Relaxed structures: amorphous Zr58Ta30Nb12 oxide

A learned potential made each cell by melting and quenching, and DFT then relaxed it at 0 K.

A cell of the glass, with its volume free (Nb4O71Ta10Zr18), relaxed in r2SCAN+rVV10:
103
Lattice="10.9796 0 0 0 10.9796 0 0 0 10.9796" pbc="T T T"
O 10.83 6.015 0.009
O 8.698 7.432 0.054
O 10.002 0.34 0.322
Zr 1.444 3.324 0.487
O 2.391 5.147 0.577
O 0.094 8.593 0.742
O 5.841 4.119 0.784
O 2.871 7.724 0.784
Nb 7.14 8.419 0.807
O 7.785 2.228 0.921
Zr 9.091 5.676 1.291
O 3.214 10.496 1.329
O 10.52 3.944 1.559
O 4.089 1.789 1.708
Zr 1.217 6.679 1.667
Ta 5.988 2.182 1.79
O 4.738 6.359 1.842
O 7.341 6.688 1.898
O 8.403 9.409 1.914
Zr 10.345 10.209 1.973
O 1.497 2.138 2.107
O 5.829 9.075 2.057
Zr 9.274 2.628 2.345
O 7.947 4.334 2.4
Zr 3.847 8.604 2.395
Ta 6.163 5.318 2.592
O 10.191 6.634 2.664
Ta 2.725 0.857 2.771
O 9.209 0.663 2.96
O 6.477 0.841 2.969
O 1.037 10.831 3.04
O 1.902 8.149 3.137
O 1.643 5.613 3.211
O 5.565 3.46 3.284
Zr 7.598 10.197 3.703
O 10.158 9.187 3.832
O 3.413 10.217 3.84
O 9.465 3.319 4.197
O 4.22 7.6 4.214
O 3.515 1.843 4.268
O 6.265 5.923 4.31
O 7.672 8.162 4.391
Zr 9.605 7.244 4.546
O 3.602 4.841 4.587
Zr 2.409 6.625 4.741
Zr 1.078 9.498 4.654
O 5.733 9.766 4.828
Nb 4.456 3.329 4.96
O 0.514 7.427 5.191
Zr 5.929 7.681 5.383
O 8.384 10.609 5.501
O 8.885 5.641 5.684
Ta 4.11 10.362 5.739
O 2.586 8.727 5.849
O 2.262 0.252 5.872
O 10.84 1.678 5.961
Ta 9.834 3.186 5.969
O 0.571 4.277 6.025
O 5.961 3.379 6.141
O 0.024 10.043 6.359
O 5.16 0.809 6.482
O 8.173 2.223 6.45
O 9.242 8.09 6.603
O 5.163 6.107 6.662
O 3.604 3.63 6.842
O 2.391 6.201 6.876
Ta 9.203 9.917 7.014
O 4.613 9.061 7.058
Nb 1.855 4.345 7.332
Ta 1.013 0.643 7.369
Ta 6.737 1.574 7.405
Zr 8.283 6.284 7.441
O 6.863 7.792 7.45
Nb 5.195 4.63 7.707
O 1.554 2.376 7.814
O 9.516 4.075 7.805
Zr 2.514 8.261 7.882
O 7.435 10.729 7.899
O 10.128 0.438 8.214
O 1.977 10.29 8.329
O 5.659 2.705 8.547
O 6.944 4.958 8.499
O 9.702 6.452 8.797
Zr 5.729 8.852 8.914
O 1.147 4.864 8.961
O 7.917 1.908 9.115
O 1.011 7.781 9.067
O 9.445 9.228 9.073
O 4.183 4.961 9.247
O 3.923 7.691 9.158
O 4.687 10.456 9.378
Ta 10.238 4.541 9.464
Zr 8.759 0.201 9.817
Zr 6.896 3.365 10.148
Ta 10.406 7.891 10.051
O 10.868 2.955 10.187
O 2.577 2.086 10.398
O 7.209 9.755 10.387
O 8.588 4.532 10.529
O 5.883 7.499 10.577
Zr 3.903 0.698 10.71
Zr 4.019 6.307 10.826
O 5.708 1.605 10.89

A cell of the glass, with its volume free (Nb3O66Ta9Zr18), relaxed in r2SCAN+rVV10:
96
Lattice="10.765 0 0 0 10.765 0 0 0 10.765" pbc="T T T"
Zr 8.372 5.013 0.147
O 3.023 0.99 0.434
O 6.03 0.741 0.754
O 8.752 3.144 0.794
O 4.523 3.251 0.777
O 0.894 6.942 0.787
O 6.543 4.848 0.945
O 8.274 9.993 1.043
Zr 7.827 1.349 1.233
Ta 10.352 9.925 1.202
O 10.032 1.026 1.342
O 1.419 2.763 1.449
O 4.246 5.678 1.418
O 3.788 8.391 1.567
O 9.562 5.287 1.824
O 1.35 10.228 1.888
Ta 2.208 1.17 2.026
O 6.907 8.027 2.04
Zr 10.397 3.348 2.131
Nb 5.146 7.225 2.121
O 9.791 8.413 2.266
Ta 5.163 4.062 2.407
Zr 0.102 6.613 2.639
O 6.587 2.893 2.775
O 3.804 1.197 3.12
O 7.729 0.716 3.218
O 6.033 5.625 3.248
O 0.784 4.671 3.3
Zr 7.93 9.479 3.307
O 1.913 7.228 3.432
O 9.478 2.629 3.74
O 5.854 9.876 3.691
O 9.985 10.439 3.716
O 1.297 1.933 3.929
O 3.906 4.134 3.898
O 4.684 7.477 4.025
Ta 4.613 0.162 4.5
O 3.105 9.659 4.486
Zr 7.546 2.413 4.637
O 10.077 7.001 4.583
Nb 10.483 1.04 4.777
Zr 1.988 3.826 4.783
Ta 2.904 7.852 4.787
O 5.675 1.65 5.183
O 7.324 4.354 5.204
O 8.026 8.842 5.158
Zr 5.624 5.775 5.252
O 8.936 1.373 5.848
O 1.447 5.503 5.792
O 3.824 6.532 6.028
O 0.676 0.146 6.143
Ta 10.709 6.662 6.243
O 3.724 0.545 6.318
O 1.602 7.987 6.344
O 0.489 3.021 6.38
O 3.071 2.998 6.367
O 5.55 9.542 6.384
O 6.885 6.78 6.519
O 5.421 4.47 6.842
O 9.503 5.287 6.853
Ta 7.162 8.713 6.859
O 7.128 2.474 7.115
Zr 4.951 2.42 7.16
Zr 7.558 4.512 7.324
Zr 1.821 1.605 7.401
O 8.438 10.131 7.457
O 10.08 7.892 7.67
Zr 2.78 6.664 7.752
Nb 4.226 10.22 7.916
Zr 0.291 9.72 8.008
Ta 8.479 1.199 8.052
Ta 0.018 4.03 8.1
O 4.025 8.295 8.092
O 2.148 10.344 8.139
O 0.931 5.83 8.172
O 5.734 0.618 8.278
O 10.412 0.869 8.318
O 9.078 3.201 8.272
O 3.533 1.509 8.523
O 6.942 8.562 8.761
O 1.307 2.985 8.867
O 5.281 3.186 9.136
O 7.07 5.192 9.197
O 1.772 7.986 9.194
O 3.654 6.039 9.432
O 8.022 1.124 9.799
O 10.122 5.005 9.773
Zr 0.023 7.011 9.824
O 4.265 9.997 9.905
O 10.509 9.339 10.147
Zr 5.181 4.906 10.184
Zr 4.732 1.481 10.276
Zr 3.594 8.17 10.317
O 8.749 7.133 10.561
O 5.539 7.377 10.745
Zr 7.317 8.469 10.692

A cell of the glass, with its volume free (Nb4O71Ta10Zr18), relaxed in r2SCAN+rVV10:
103
Lattice="11.0203 0 0 0 11.0203 0 0 0 11.0203" pbc="T T T"
O 3.891 5.351 0.04
O 7.265 1.037 0.151
O 7.26 6.215 0.335
O 5.645 3.646 0.387
O 2.179 10.849 0.419
Nb 8.956 1.996 0.615
Zr 5.516 8.552 0.638
O 5.217 10.535 0.615
O 7.619 8.748 0.783
Zr 9.696 9.085 0.763
O 9.861 0.057 0.96
O 10.788 2.378 0.956
O 3.347 8.324 1.031
O 8.152 3.549 1.078
O 9.672 6.871 1.076
O 0.715 8.954 1.102
Zr 3.541 3.645 1.246
Zr 0.473 5.328 1.34
Nb 3.837 0.484 1.632
Zr 0.667 0.706 1.758
O 2.439 1.883 1.777
O 4.997 1.852 2.101
O 2.286 4.832 2.228
Zr 7.916 7.022 2.205
O 5.855 7.541 2.281
Zr 6.594 3.295 2.372
O 8.173 1.603 2.623
O 0.891 6.894 2.703
O 4.727 4.329 2.813
Zr 2.074 8.558 2.785
O 9.226 8.735 2.846
O 7.155 5.282 2.929
O 3.594 10.234 2.881
O 10.912 4.477 3.118
O 0.955 10.26 3.36
O 0.333 1.665 3.525
Zr 5.239 6.097 3.53
O 3.442 6.951 3.51
Zr 1.848 5.69 4.11
O 6.535 2.629 4.359
O 7.377 7.764 4.386
Ta 8.569 9.367 4.515
Ta 8.067 1.624 4.552
Ta 0.181 3.258 4.593
O 2.009 3.71 4.577
O 9.689 10.994 4.61
O 9.257 3.04 4.801
O 1.643 7.951 4.902
O 7.264 10.699 4.951
Ta 0.591 0.186 5.146
O 2.559 0.488 5.094
O 5.745 5.862 5.427
O 0.272 5.279 5.605
O 0.422 1.837 6.03
O 9.229 8.565 6.051
Nb 3.66 1.429 6.244
O 3.969 3.287 6.195
O 8.52 5.516 6.19
O 3.06 5.969 6.159
O 5.238 0.579 6.367
Zr 7.29 7.111 6.423
O 8.109 1.541 6.59
Nb 2.203 7.581 6.619
O 0.324 10.02 6.596
O 3.52 8.851 6.808
Ta 4.869 4.841 6.86
O 6.467 8.952 6.987
Ta 10.162 5.686 7.075
O 6.396 3.899 7.152
O 0.345 7.423 7.298
Zr 7.004 10.948 7.26
O 9.978 3.754 7.59
O 5.71 6.617 7.708
O 3.001 0.979 7.903
Zr 8.075 3.105 8.003
O 8.882 7.232 8.022
Ta 10.184 9.001 7.975
O 8.837 10.247 8.084
Zr 4.867 8.503 8.309
O 1.677 4.261 8.405
O 6.596 1.658 8.637
O 4.298 4.782 8.711
O 2.769 7.174 8.733
O 10.625 5.628 8.944
O 0.915 9.842 9.123
O 5.97 10.245 9.07
O 7.708 4.828 9.228
Ta 2.203 0.281 9.498
Zr 0.064 3.489 9.546
O 3.481 9.623 9.512
O 0.942 1.602 9.596
Ta 2.563 5.382 9.606
O 9.172 2.382 9.708
O 9.983 8.352 9.891
Ta 5.773 0.812 10.125
Zr 9.074 6.236 10.134
O 5.316 7.451 10.055
Zr 5.89 5.268 10.223
O 3.959 1.415 10.423
Zr 2.009 8.469 10.541
O 1.409 6.551 10.795
O 1.69 4.043 10.905
O 10.119 4.66 10.988

A cell of the glass, with its volume free (Nb4O66Ta8Zr18), relaxed in r2SCAN+rVV10:
96
Lattice="10.5644 0 0 0 10.5644 0 0 0 10.5644" pbc="T T T"
O 1.764 0.851 0.132
Zr 5.659 2.054 0.212
O 7.593 2.738 0.181
O 9.687 1.44 0.385
O 8.376 8.839 0.371
Zr 8.297 4.549 0.462
O 7.186 6.317 0.691
O 2.304 3.472 0.839
O 4.97 0.085 1.066
O 10.197 4.222 1.057
Zr 2.879 9.777 1.081
Nb 6.605 9.628 1.212
O 1.674 5.856 1.33
Zr 10.178 8.424 1.325
O 3.949 8.2 1.492
O 4.348 5.748 1.641
O 4.686 2.676 1.741
O 7.743 0.315 1.994
Nb 9.48 1.264 2.291
O 7.376 4.537 2.308
Ta 2.886 6.929 2.426
Zr 2.936 2.214 2.504
O 6.482 8.298 2.467
O 1.621 8.491 2.461
O 0.651 2.413 2.557
Zr 6.206 6.239 2.633
O 9.621 7.119 2.572
Ta 0.818 4.502 2.681
O 10.269 10.124 2.71
O 2.509 0.27 2.781
O 8.617 2.361 3.397
O 2.571 4.007 3.483
O 1.314 6.129 3.808
O 9.889 4.639 3.852
O 3.806 6.957 4.013
O 5.424 4.922 4.075
O 3.843 1.999 4.276
Zr 7.683 4.052 4.291
O 7.708 6.207 4.31
Zr 1.365 9.863 4.261
Zr 9.891 6.71 4.532
O 6.221 2.7 4.628
Ta 4.268 3.68 4.961
O 3.24 9.347 5.051
O 6.437 10.433 5.125
O 0.845 8.105 5.161
O 5.786 7.781 5.439
O 0.073 0.086 5.545
O 8.792 8.291 5.501
Zr 2.62 7.147 5.669
O 3.229 5.174 5.942
Ta 5.033 9.457 5.882
O 8.494 2.961 5.975
Zr 6.675 1.615 6.237
O 2.635 2.917 6.277
Zr 7.349 7.003 6.365
O 9.29 5.878 6.454
O 7.03 4.938 6.57
O 4.826 0.738 6.725
O 5.054 3.174 6.748
O 0.198 3.944 6.908
Zr 9.546 9.625 6.854
O 3.634 7.947 7.195
O 1.457 6.312 7.276
O 2.436 0.255 7.393
O 8.102 0.502 7.352
Ta 8.911 4.182 7.363
Ta 1.941 4.405 7.429
Nb 3.481 1.785 7.602
O 5.686 9.215 7.691
O 8.228 8.106 8.005
O 0.495 8.66 8.019
O 7.202 2.767 8.171
Zr 5.788 4.509 8.244
O 3.72 4.548 8.445
O 5.967 6.628 8.411
O 1.846 2.57 8.603
O 10.101 0.454 8.7
Ta 4.57 8.178 8.863
O 8.04 5.308 9.007
Zr 1.388 10.277 8.974
O 9.566 3.193 9.051
Nb 8.419 1.432 9.18
O 4.415 1.883 9.23
Zr 1.059 6.98 9.206
O 1.335 4.893 9.37
O 3.459 9.554 9.561
O 3.186 6.857 9.671
Ta 7.762 7.348 9.687
O 7.069 0.457 9.988
O 5.464 4.201 10.227
O 9.773 6.953 10.18
O 6.095 8.425 10.16
Zr 0.739 2.761 10.294
Zr 3.451 4.926 10.511
O 1.225 8.728 10.528

A cell of the glass, with its volume free (Nb4O71Ta10Zr18), relaxed in r2SCAN+rVV10:
103
Lattice="11.0565 0 0 0 11.0565 0 0 0 11.0565" pbc="T T T"
Zr 5.682 7.87 0.223
O 0.378 1.04 0.384
Nb 7.133 2.858 0.381
O 9.566 4.968 0.367
O 7.722 10.614 0.397
O 10.09 7.466 0.553
O 3.642 7.924 0.684
O 8.854 2.169 0.856
O 3.657 0.571 1.084
O 6.022 1.67 1.338
O 0.755 3.464 1.305
O 4.059 4.74 1.399
O 5.739 9.669 1.43
O 6.942 4.35 1.517
Zr 8.134 6.175 1.558
O 1.466 6.267 1.826
O 1.16 8.901 1.772
Ta 10.327 8.959 1.791
O 5.956 6.805 1.945
O 9.648 10.779 2.008
O 8.31 8.32 2.139
Ta 2.679 7.777 2.198
Zr 11.023 1.652 2.35
Nb 0.407 4.821 2.425
Zr 7.495 10.177 2.426
O 9.867 6.029 2.732
Zr 4.381 1.083 2.911
Zr 5.256 5.229 2.984
O 1.771 1.586 3.123
O 10.312 3.275 3.34
O 3.321 9.193 3.329
O 3.523 6.427 3.505
O 6.136 0.211 3.639
O 4.25 2.93 3.555
O 7.399 5.686 3.562
O 10.377 8.729 3.681
O 1.603 4.444 3.885
O 10.248 0.817 4.234
O 8.314 10.059 4.511
O 7.718 3.11 4.596
O 0.602 6.652 4.6
Zr 9.707 6.911 4.599
O 3.549 0.542 4.774
Zr 2.367 2.697 4.787
O 5.54 4.892 5.097
O 1.18 9.956 5.133
Zr 9.614 2.59 5.186
Ta 2.281 6.118 5.177
Ta 3.125 9.701 5.208
Ta 7.542 4.822 5.285
O 9.506 4.89 5.306
Ta 10.343 10.178 5.27
O 2.934 7.804 5.635
O 5.106 9.313 5.555
Zr 6.715 10.747 5.588
O 3.219 4.531 5.663
O 7.943 6.786 5.763
O 0.639 2.485 5.965
O 9.818 8.391 6.203
O 7.844 1.202 6.293
O 3.353 2.46 6.615
Nb 4.793 3.904 6.746
O 10.455 0.117 6.813
O 7.3 9.287 6.989
O 1.622 6.026 7.052
O 9.383 3.014 7.202
O 6.873 4.33 7.158
O 3.257 10.08 7.164
Ta 8.267 7.74 7.4
O 5.642 10.989 7.472
O 5.516 2.355 7.658
Zr 5.211 8.958 7.681
Zr 3.858 0.871 7.759
Zr 0.031 1.847 7.88
Zr 7.636 2.176 8.04
O 6.427 7.202 7.973
O 4.447 4.893 8.202
O 3.71 7.646 8.257
O 8.645 5.996 8.422
Nb 2.125 6.881 8.625
O 1.753 1.131 8.701
O 9.189 8.678 8.838
O 9.386 1.144 8.96
Zr 6.62 5.464 9.118
O 1.261 8.536 9.177
O 11.036 3.439 9.274
O 11.01 6.333 9.326
O 8.059 3.789 9.602
Ta 9.826 4.781 9.609
O 4.054 0.582 9.711
O 5.62 9.342 9.771
O 6.906 1.441 9.939
Ta 10.606 8.167 9.887
O 2.438 5.724 10.041
O 5.013 6.29 10.194
O 5.693 3.851 10.265
O 2.966 3.061 10.415
Ta 3.943 4.657 10.637
Zr 2.303 1.276 10.711
O 7.402 6.712 10.748
Zr 9.389 0.498 10.825
Zr 5.612 0.038 10.915
O 10.513 9.795 10.916

A cell of the glass, with its volume free (Nb3O66Ta9Zr18), relaxed in r2SCAN+rVV10:
96
Lattice="10.6763 0 0 0 10.6763 0 0 0 10.6763" pbc="T T T"
O 0.149 10.273 0.147
Ta 1.6 1.355 0.341
O 6.067 2.08 0.33
O 3.124 2.447 0.259
O 7.349 6.626 0.588
O 1.021 7.653 0.594
O 8.908 8.692 0.721
Zr 4.728 3.643 0.774
O 2.488 10.258 0.875
O 6.159 9.575 1.032
Nb 1.166 5.725 1.153
Zr 8.555 3.655 1.53
O 9.868 5.346 1.451
O 2.911 5.16 1.603
Ta 6.823 0.689 1.675
Zr 4.185 9.35 1.656
O 8.526 1.802 1.813
O 6.616 4.204 1.756
O 0.955 1.746 2.041
O 5.115 7.538 2.106
Zr 7.201 8.012 2.067
Zr 10.52 8.722 2.078
O 4.802 0.591 2.206
O 7.982 10.126 2.726
O 4.448 3.379 2.779
O 0.849 4.624 2.988
O 0.794 7.061 2.969
O 9.082 7.532 3.087
O 3.342 8.567 3.414
O 6.594 1.618 3.485
Nb 9.984 5.848 3.514
O 6.723 6.453 3.527
O 0.642 9.856 3.515
O 8.579 4.256 3.551
Zr 2.783 4.454 3.677
Zr 6.207 4.549 3.815
Zr 0.993 1.269 3.961
Zr 4.412 1.6 4.007
O 4.41 5.645 4.031
O 6.121 9.039 3.952
Ta 4.932 7.508 4.106
O 2.88 0.259 4.182
O 2.465 2.606 4.363
Zr 7.322 10.65 4.661
O 10.24 2.326 4.971
Zr 2.118 9.227 5.038
O 4.864 3.358 5.275
O 10.009 5.309 5.274
O 5.347 0.478 5.432
O 9.134 10.148 5.361
O 2.201 5.175 5.479
Ta 8.822 3.679 5.624
O 3.425 7.672 5.636
O 7.154 4.485 5.671
O 5.923 7.192 5.808
O 7.965 1.843 5.931
O 1.038 0.285 5.975
O 0.891 7.882 6.272
O 8.685 7.334 6.442
Zr 9.656 0.89 6.571
O 6.845 9.718 6.581
Ta 2.295 6.525 6.74
O 3.154 10.048 6.836
Ta 6.956 7.88 7.149
Zr 4.518 3.646 7.209
Ta 5.076 10.439 7.22
O 4.083 1.599 7.286
Nb 2.186 1.135 7.433
O 9.423 3.692 7.406
O 3.841 5.596 7.638
O 0.456 1.855 7.707
O 0.681 5.794 7.69
O 2.41 3.224 7.81
Ta 10.012 7.266 7.776
O 5.192 8.641 8.09
O 6.108 3.394 8.383
O 6.384 6.486 8.377
O 8.869 0.634 8.465
Zr 0.516 3.777 8.544
O 2.562 7.584 8.512
O 8.299 8.55 8.64
O 5.902 0.575 8.651
O 0.062 8.79 8.76
O 9.171 6.08 8.958
O 2.134 0.333 9.132
Zr 4.447 6.966 9.17
Zr 7.272 1.907 9.252
Zr 7.372 5.445 9.787
Ta 9.143 9.807 9.848
Zr 1.879 8.982 9.923
O 0.378 2.471 10.138
O 8.24 3.605 10.151
O 1.146 4.983 10.182
O 5.054 5.251 10.253
O 7.877 0.345 10.626
O 3.757 8.279 10.575
